Relaxed structures from a DFT study of Si(OEt)4 adsorbed on bare Si(100), with buckled dimers (p(2×2))

They can include metastable forms and reference structures, such as a clean host or a free molecule. Learned potentials proposed many of the starting structures, and made any amorphous part.

A slab (C8H36O4Si57), relaxed in r2SCAN+rVV10 with the first 32 atoms held:
105
Lattice="10.8715 0 0 0 10.8715 0 0 0 33" pbc="T T F"
H 0.814 0.797 5.007
H 6.227 0.815 5
H 1.92 1.904 5.007
H 7.338 1.927 5
H 3.515 3.532 5.007
H 8.969 3.509 5
H 4.622 4.638 5.007
H 10.08 4.62 5
H 6.25 6.233 5.007
H 0.791 6.251 5
H 7.356 7.339 5.007
H 1.903 7.362 5
H 3.533 8.945 5
H 8.951 8.968 5.007
H 4.644 10.056 5
H 10.057 10.074 5.007
Si 0 0 5.929
Si 5.436 0 5.929
Si 2.718 2.718 5.929
Si 8.154 2.718 5.929
Si 0 5.436 5.929
Si 5.436 5.436 5.929
Si 2.718 8.154 5.929
Si 8.154 8.154 5.929
Si 4.077 1.359 7.287
Si 9.513 1.359 7.287
Si 1.359 4.077 7.287
Si 6.795 4.077 7.287
Si 4.077 6.795 7.287
Si 9.513 6.795 7.287
Si 1.359 9.513 7.287
Si 6.795 9.513 7.287
Si 8.143 0.014 8.64
Si 5.482 2.675 8.637
Si 10.824 2.764 8.646
Si 2.711 5.445 8.647
Si 8.165 5.427 8.646
Si 0.051 8.106 8.64
Si 5.391 8.194 8.645
Si 2.724 10.86 8.645
Si 1.342 1.387 9.906
Si 4.11 4.058 9.903
Si 6.77 6.808 9.91
Si 9.543 9.498 9.888
Si 6.814 1.345 10.091
Si 9.492 4.103 10.105
Si 1.38 6.773 10.103
Si 4.046 9.524 10.096
Si 10.868 0.005 11.227
Si 2.722 2.726 11.218
Si 5.433 5.44 11.246
Si 8.163 8.162 11.205
Si 5.42 0.01 11.477
Si 8.136 2.734 11.507
Si 0.012 5.43 11.517
Si 2.718 8.142 11.522
Si 9.658 1.389 12.75
Si 4.068 1.502 12.743
Si 1.425 3.937 12.748
Si 9.495 6.942 12.743
Si 6.787 9.383 12.708
Si 6.612 4.051 12.793
Si 4.213 6.748 12.765
Si 1.194 9.504 12.764
Si 2.016 0.691 13.472
Si 7.435 6.117 13.473
Si 8.819 10.218 13.462
Si 3.336 4.826 13.835
Si 5.898 7.723 14.144
Si 0.461 2.282 14.181
Si 10.362 8.636 14.192
Si 4.976 3.107 14.253
H 1.036 5.98 14.521
O 2.747 5.399 15.516
C 1.421 6.102 15.533
H 3.246 8.692 15.488
H 1.633 7.153 15.709
H 6.978 4.537 16.153
H 0.326 4.451 16.369
O 5.21 5.507 16.401
H 3.773 10.077 16.429
H 10.413 6.038 16.47
C 3.253 9.117 16.495
H 2.512 2.986 16.605
C 0.496 5.513 16.558
H 2.224 9.295 16.814
Si 3.702 5.546 16.94
C 6.378 4.918 16.985
H 5.007 8.037 17.105
H 7.416 6.794 17.16
H 4.634 2.047 17.448
C 3.986 8.213 17.458
H 6.085 4.062 17.6
H 0.869 5.657 17.573
O 3.308 6.952 17.613
C 2.755 3.073 17.669
C 7.142 5.945 17.789
H 3.287 1.026 17.969
O 3.277 4.382 17.954
C 3.744 2.011 18.08
H 1.823 2.981 18.232
H 8.053 5.498 18.191
H 4.03 8.658 18.455
H 6.544 6.311 18.627
H 4.036 2.14 19.123

A slab (C8H36O4Si57), relaxed in r2SCAN+rVV10 with the first 32 atoms held:
105
Lattice="10.8715 0 0 0 10.8715 0 0 0 33" pbc="T T F"
H 0.814 0.797 5.007
H 6.227 0.815 5
H 1.92 1.904 5.007
H 7.338 1.927 5
H 3.515 3.532 5.007
H 8.969 3.509 5
H 4.622 4.638 5.007
H 10.08 4.62 5
H 6.25 6.233 5.007
H 0.791 6.251 5
H 7.356 7.339 5.007
H 1.903 7.362 5
H 3.533 8.945 5
H 8.951 8.968 5.007
H 4.644 10.056 5
H 10.057 10.074 5.007
Si 0 0 5.929
Si 5.436 0 5.929
Si 2.718 2.718 5.929
Si 8.154 2.718 5.929
Si 0 5.436 5.929
Si 5.436 5.436 5.929
Si 2.718 8.154 5.929
Si 8.154 8.154 5.929
Si 4.077 1.359 7.287
Si 9.513 1.359 7.287
Si 1.359 4.077 7.287
Si 6.795 4.077 7.287
Si 4.077 6.795 7.287
Si 9.513 6.795 7.287
Si 1.359 9.513 7.287
Si 6.795 9.513 7.287
Si 8.143 0.011 8.64
Si 5.48 2.675 8.639
Si 10.83 2.762 8.641
Si 2.71 5.446 8.648
Si 8.165 5.428 8.647
Si 0.05 8.106 8.643
Si 5.389 8.198 8.641
Si 2.727 10.858 8.648
Si 1.345 1.387 9.905
Si 4.104 4.056 9.905
Si 6.765 6.813 9.903
Si 9.537 9.493 9.894
Si 6.813 1.337 10.089
Si 9.505 4.104 10.095
Si 1.384 6.775 10.107
Si 4.047 9.52 10.102
Si 10.87 0.003 11.222
Si 2.714 2.729 11.229
Si 5.425 5.448 11.235
Si 8.153 8.159 11.213
Si 8.155 2.727 11.48
Si 0.02 5.43 11.52
Si 2.725 8.135 11.536
Si 5.423 10.87 11.487
Si 9.657 1.382 12.738
Si 4.072 1.501 12.744
Si 6.648 4.067 12.735
Si 9.501 6.94 12.74
Si 6.774 9.363 12.735
Si 1.422 3.943 12.767
Si 4.218 6.735 12.788
Si 1.202 9.515 12.76
Si 2.014 0.708 13.484
Si 7.447 6.118 13.47
Si 8.808 10.214 13.459
Si 3.356 4.793 13.853
Si 0.44 2.291 14.182
Si 5.042 3.111 14.187
Si 5.895 7.701 14.191
Si 10.36 8.641 14.172
H 1.382 6.387 14.691
H 3.22 7.956 15.335
O 2.833 5.234 15.597
C 1.826 6.348 15.686
H 3.424 0.739 16.004
C 2.481 7.643 16.073
H 1.7 8.405 16.122
H 6.481 4.204 16.24
H 1.079 6.012 16.401
H 1.779 2.481 16.712
H 7.024 5.76 16.904
C 3.077 0.8 17.04
Si 3.613 4.705 17.034
H 2.964 7.573 17.047
O 3.719 3.105 17.143
C 6.388 4.893 17.088
O 5.048 5.402 17.13
H 2.249 0.1 17.171
C 2.62 2.201 17.356
H 3.903 0.499 17.686
O 2.595 5.31 18.143
H 7.791 3.868 18.341
H 2.297 2.287 18.399
C 6.752 4.202 18.381
H 6.119 3.326 18.538
H 6.64 4.881 19.229
H 4.325 6.947 19.416
C 2.948 5.298 19.534
H 3.718 4.539 19.721
H 2.657 7.413 19.79
C 3.429 6.663 19.969
H 2.051 5.002 20.083
H 3.664 6.658 21.035

A slab (C8H36O4Si57), relaxed in r2SCAN+rVV10 with the first 32 atoms held:
105
Lattice="10.8715 0 0 0 10.8715 0 0 0 33" pbc="T T F"
H 0.814 0.797 5.007
H 6.227 0.815 5
H 1.92 1.904 5.007
H 7.338 1.927 5
H 3.515 3.532 5.007
H 8.969 3.509 5
H 4.622 4.638 5.007
H 10.08 4.62 5
H 6.25 6.233 5.007
H 0.791 6.251 5
H 7.356 7.339 5.007
H 1.903 7.362 5
H 3.533 8.945 5
H 8.951 8.968 5.007
H 4.644 10.056 5
H 10.057 10.074 5.007
Si 0 0 5.929
Si 5.436 0 5.929
Si 2.718 2.718 5.929
Si 8.154 2.718 5.929
Si 0 5.436 5.929
Si 5.436 5.436 5.929
Si 2.718 8.154 5.929
Si 8.154 8.154 5.929
Si 4.077 1.359 7.287
Si 9.513 1.359 7.287
Si 1.359 4.077 7.287
Si 6.795 4.077 7.287
Si 4.077 6.795 7.287
Si 9.513 6.795 7.287
Si 1.359 9.513 7.287
Si 6.795 9.513 7.287
Si 8.147 0.01 8.64
Si 5.488 2.666 8.637
Si 10.826 2.764 8.648
Si 2.711 5.444 8.642
Si 8.162 5.428 8.646
Si 0.047 8.107 8.639
Si 5.387 8.2 8.646
Si 2.724 10.865 8.648
Si 1.334 1.381 9.914
Si 4.109 4.052 9.889
Si 6.775 6.822 9.906
Si 9.544 9.498 9.894
Si 6.822 1.334 10.097
Si 9.488 4.101 10.104
Si 1.379 6.77 10.093
Si 4.048 9.534 10.104
Si 10.868 -0.001 11.242
Si 2.734 2.719 11.222
Si 5.444 5.422 11.223
Si 8.165 8.166 11.216
Si 8.152 2.715 11.511
Si 10.866 5.447 11.508
Si 2.701 8.151 11.506
Si 5.441 10.87 11.503
Si 1.364 3.933 12.744
Si 4.214 6.782 12.735
Si 6.804 9.357 12.742
Si 9.649 1.351 12.762
Si 4.096 1.511 12.755
Si 6.643 4.058 12.769
Si 9.51 6.971 12.754
Si 1.181 9.487 12.778
Si 2.043 0.665 13.453
Si 3.419 4.729 13.486
Si 7.462 6.118 13.462
Si 8.791 10.229 13.613
Si 0.49 2.234 14.147
Si 4.99 3.161 14.232
Si 5.882 7.675 14.163
Si 10.401 8.598 14.269
H 10.135 4.997 15.024
H 5.934 10.452 15.078
O 7.487 0.736 15.73
H 8.859 5.715 16.025
C 6.279 10.864 16.029
O 8.722 3.032 16.094
C 9.81 5.173 16.052
H 10.274 0.24 16.351
H 5.522 0.692 16.388
H 10.548 5.811 16.54
H 7.309 9.082 16.663
H 10.634 3.345 16.813
C 9.669 3.863 16.781
Si 8.045 1.772 16.878
C 6.542 9.767 17.033
H 5.631 9.189 17.199
C 10.308 0.407 17.436
H 7.013 4.852 17.353
H 0.293 1.058 17.636
H 5.324 4.428 17.623
O 6.768 2.183 17.785
H 9.347 4.034 17.815
O 9.122 1.074 17.878
H 9.614 9.302 17.922
H 0.501 9.463 17.853
H 6.872 10.185 17.986
C 6.293 4.539 18.111
C 10.451 9.961 18.159
C 6.709 3.231 18.75
H 6.219 5.324 18.866
H 10.476 10.12 19.238
H 7.675 3.327 19.261
H 5.977 2.923 19.5

A slab (C8H36O4Si57), relaxed in r2SCAN+rVV10 with the first 32 atoms held:
105
Lattice="10.8715 0 0 0 10.8715 0 0 0 33" pbc="T T F"
H 0.814 0.797 5.007
H 6.227 0.815 5
H 1.92 1.904 5.007
H 7.338 1.927 5
H 3.515 3.532 5.007
H 8.969 3.509 5
H 4.622 4.638 5.007
H 10.08 4.62 5
H 6.25 6.233 5.007
H 0.791 6.251 5
H 7.356 7.339 5.007
H 1.903 7.362 5
H 3.533 8.945 5
H 8.951 8.968 5.007
H 4.644 10.056 5
H 10.057 10.074 5.007
Si 0 0 5.929
Si 5.436 0 5.929
Si 2.718 2.718 5.929
Si 8.154 2.718 5.929
Si 0 5.436 5.929
Si 5.436 5.436 5.929
Si 2.718 8.154 5.929
Si 8.154 8.154 5.929
Si 4.077 1.359 7.287
Si 9.513 1.359 7.287
Si 1.359 4.077 7.287
Si 6.795 4.077 7.287
Si 4.077 6.795 7.287
Si 9.513 6.795 7.287
Si 1.359 9.513 7.287
Si 6.795 9.513 7.287
Si 8.146 0.008 8.645
Si 5.478 2.676 8.638
Si 10.838 2.758 8.647
Si 8.164 5.427 8.646
Si 2.7 5.452 8.64
Si 0.048 8.105 8.64
Si 5.394 8.193 8.646
Si 2.729 10.86 8.646
Si 1.352 1.38 9.919
Si 4.091 4.061 9.888
Si 6.769 6.806 9.916
Si 9.539 9.486 9.899
Si 6.813 1.342 10.09
Si 9.505 4.104 10.091
Si 1.376 6.776 10.105
Si 4.052 9.526 10.097
Si 2.711 2.751 11.23
Si 5.387 5.458 11.224
Si 8.155 8.154 11.23
Si 0 10.867 11.23
Si 5.435 0 11.49
Si 8.158 2.726 11.48
Si 0.004 5.433 11.519
Si 2.721 8.148 11.516
Si 9.648 1.361 12.745
Si 4.049 1.484 12.736
Si 6.684 4.137 12.706
Si 1.413 3.96 12.758
Si 4.179 6.743 12.771
Si 9.526 6.96 12.772
Si 6.782 9.365 12.751
Si 1.204 9.499 12.765
Si 1.991 0.69 13.474
Si 7.45 6.197 13.48
Si 8.834 10.18 13.476
Si 4.869 3.326 14.014
Si 3.136 5.004 13.994
Si 0.455 2.272 14.149
Si 5.847 7.717 14.181
Si 10.411 8.626 14.216
H 7.271 2.29 14.971
H 10.365 5.147 14.991
H 5.751 0.288 15.218
H 3.098 8.371 15.44
O 5.379 2.958 15.535
C 6.562 2.205 15.81
C 6.231 0.755 16.082
C 10.578 5.21 16.068
Si 2.431 5.553 16.17
H 7.139 0.19 16.309
O 0.863 6.015 16.266
H 10.766 4.187 16.414
H 9.215 6.835 16.432
C 2.91 8.174 16.506
H 8.506 5.219 16.635
H 7.033 2.666 16.683
H 1.842 8.33 16.687
C 9.404 5.822 16.795
O 3.249 6.815 16.8
H 5.553 0.673 16.932
O 2.727 4.195 17.007
H 4.811 8.939 17.149
H 3.497 10.132 17.149
C 3.751 9.09 17.36
H 9.597 5.874 17.868
H 1.983 1.903 18.091
H 3.687 2.219 18.444
C 2.459 3.976 18.393
H 3.572 8.897 18.418
H 1.432 4.281 18.625
C 2.665 2.509 18.689
H 3.135 4.596 18.989
H 2.484 2.301 19.746

A slab (C8H36O4Si57), relaxed in r2SCAN+rVV10 with the first 32 atoms held:
105
Lattice="10.8715 0 0 0 10.8715 0 0 0 33" pbc="T T F"
H 0.814 0.797 5.007
H 6.227 0.815 5
H 1.92 1.904 5.007
H 7.338 1.927 5
H 3.515 3.532 5.007
H 8.969 3.509 5
H 4.622 4.638 5.007
H 10.08 4.62 5
H 6.25 6.233 5.007
H 0.791 6.251 5
H 7.356 7.339 5.007
H 1.903 7.362 5
H 3.533 8.945 5
H 8.951 8.968 5.007
H 4.644 10.056 5
H 10.057 10.074 5.007
Si 0 0 5.929
Si 5.436 0 5.929
Si 2.718 2.718 5.929
Si 8.154 2.718 5.929
Si 0 5.436 5.929
Si 5.436 5.436 5.929
Si 2.718 8.154 5.929
Si 8.154 8.154 5.929
Si 4.077 1.359 7.287
Si 9.513 1.359 7.287
Si 1.359 4.077 7.287
Si 6.795 4.077 7.287
Si 4.077 6.795 7.287
Si 9.513 6.795 7.287
Si 1.359 9.513 7.287
Si 6.795 9.513 7.287
Si 8.133 0.021 8.645
Si 5.481 2.678 8.639
Si 10.836 2.749 8.65
Si 2.705 5.448 8.643
Si 8.177 5.411 8.644
Si 0.02 8.123 8.638
Si 5.403 8.193 8.641
Si 2.732 10.866 8.65
Si 1.335 1.364 9.933
Si 4.099 4.057 9.903
Si 6.799 6.814 9.895
Si 9.507 9.499 9.913
Si 6.814 1.36 10.102
Si 9.491 4.068 10.107
Si 1.353 6.779 10.069
Si 4.084 9.546 10.09
Si 10.814 0.023 11.244
Si 2.727 2.719 11.245
Si 5.474 5.419 11.2
Si 8.11 8.186 11.239
Si 2.692 8.175 11.436
Si 5.462 0.009 11.516
Si 8.169 2.692 11.548
Si 10.86 5.437 11.485
Si 4.155 6.763 12.637
Si 9.442 6.914 12.699
Si 1.231 9.549 12.707
Si 9.559 1.212 12.815
Si 4.11 1.522 12.774
Si 1.349 3.947 12.759
Si 6.649 4.095 12.76
Si 6.956 9.529 12.785
Si 2.046 0.719 13.455
Si 3.414 4.721 13.482
Si 7.577 5.997 13.785
Si 5.893 7.722 13.885
Si 10.259 8.731 13.98
Si 0.438 2.227 14.098
Si 5.002 3.184 14.228
Si 8.581 10.461 14.26
H 9.688 4.693 14.919
H 7.907 2.993 15.419
O 10.827 8.03 15.39
O 7.997 5.718 15.547
H 1.871 8.796 15.524
H 4.554 9.978 15.492
H 4.233 7.533 15.711
C 5.243 7.954 15.704
C 9.099 4.737 15.837
C 8.512 3.415 16.224
C 1.023 8.54 16.179
C 5.188 9.395 16.169
H 6.177 9.858 16.168
H 9.329 2.717 16.42
H 0.32 10.577 16.356
H 8.393 8.034 16.51
H 9.704 5.191 16.621
O 5.968 7.138 16.663
Si 7.547 6.864 16.762
H 1.348 7.72 16.828
C 0.615 9.744 16.999
H 7.896 3.507 17.117
H 4.761 9.456 17.174
H 10.642 9.5 17.646
H 1.45 10.076 17.622
H 5.629 4.613 18.2
O 7.872 6.126 18.157
C 6.197 4.65 19.131
H 6.88 3.8 19.161
C 6.95 5.954 19.25
H 6.256 6.798 19.272
H 5.496 4.553 19.962
H 7.553 5.982 20.158

The free adsorbate (C8H20O4Si), relaxed in r2SCAN+rVV10:
33
C8H20O4Si
Si 0 0 0
C 3.616 0.242 -0.114
C 2.55 -0.782 0.203
O 1.395 -0.573 -0.611
H 3.273 1.247 0.132
H 3.864 0.213 -1.176
H 4.522 0.038 0.46
H 2.285 -0.741 1.267
H 2.916 -1.791 -0.007
C -3.163 -0.569 -1.682
C -2.28 0.587 -1.267
O -0.903 0.217 -1.336
H -4.21 -0.261 -1.694
H -2.89 -0.913 -2.68
H -3.059 -1.403 -0.988
H -2.421 1.436 -1.943
H -2.54 0.924 -0.256
C 0.024 -3.262 1.586
C -0.916 -2.386 0.787
O -0.685 -1.007 1.078
H 1.06 -3.08 1.299
H -0.08 -3.054 2.652
H -0.201 -4.316 1.414
H -0.8 -2.58 -0.286
H -1.955 -2.603 1.051
C -0.478 3.589 0.211
C 0.647 2.58 0.275
O 0.195 1.362 0.867
H -0.892 3.757 1.206
H -0.113 4.541 -0.179
H -1.278 3.236 -0.441
H 1.053 2.395 -0.727
H 1.463 2.959 0.897
